Relaxed surfaces of RhNbO4 (I41md)

Miller indices refer to the conventional cell with roughly a = 6.7 Å, c = 6.0 Å. A slab's termination, or an adsorbate's site, needn't be the most stable one. Unless it was free, the lattice is the bulk crystal's, which may come from another functional.

A (100) slab (8 Nb, 32 O and 8 Rh atoms), relaxed in r2SCAN:
48
Lattice="5.9896 0 0 0 6.7018 0 0 0 27.5714" pbc="T T F"
O 2.961 3.351 7.258
O 5.941 3.351 7.454
Nb 4.373 3.351 8.4
O 4.426 1.256 8.635
O 4.426 5.445 8.635
O 1.596 1.338 8.659
Rh 1.516 3.351 8.684
O 1.596 5.364 8.659
Rh 0.038 0 8.814
Nb 2.942 0 9.025
O 3.114 3.351 9.993
O 5.982 3.351 10.021
O 0.067 0 10.764
O 2.97 0 10.87
Nb 5.896 3.351 11.877
Rh 2.989 3.351 11.99
Rh 4.499 0 12.146
O 1.439 2.015 12.07
O 4.546 1.991 12.084
O 1.439 4.687 12.07
O 4.546 4.711 12.084
Nb 1.363 0 12.3
O 2.929 0 13.421
O 5.982 0 13.566
O 2.987 3.351 14.006
O 5.924 3.351 14.15
Nb 4.358 3.351 15.271
Rh 1.504 3.351 15.425
O 4.434 1.336 15.502
O 1.551 1.36 15.487
O 1.551 5.342 15.487
O 4.434 5.366 15.502
Rh 5.983 0 15.582
Nb 2.901 0 15.694
O 5.964 3.351 16.701
O 3.061 3.351 16.807
O 0.119 0 17.578
O 2.988 0 17.551
Nb 5.937 3.351 18.547
Rh 3.033 3.351 18.757
Rh 4.511 0 18.888
O 4.591 2.013 18.912
O 1.432 2.094 18.936
O 1.432 4.607 18.936
O 4.591 4.689 18.912
Nb 1.378 0 19.172
O 2.946 0 20.118
O 5.955 0 20.313
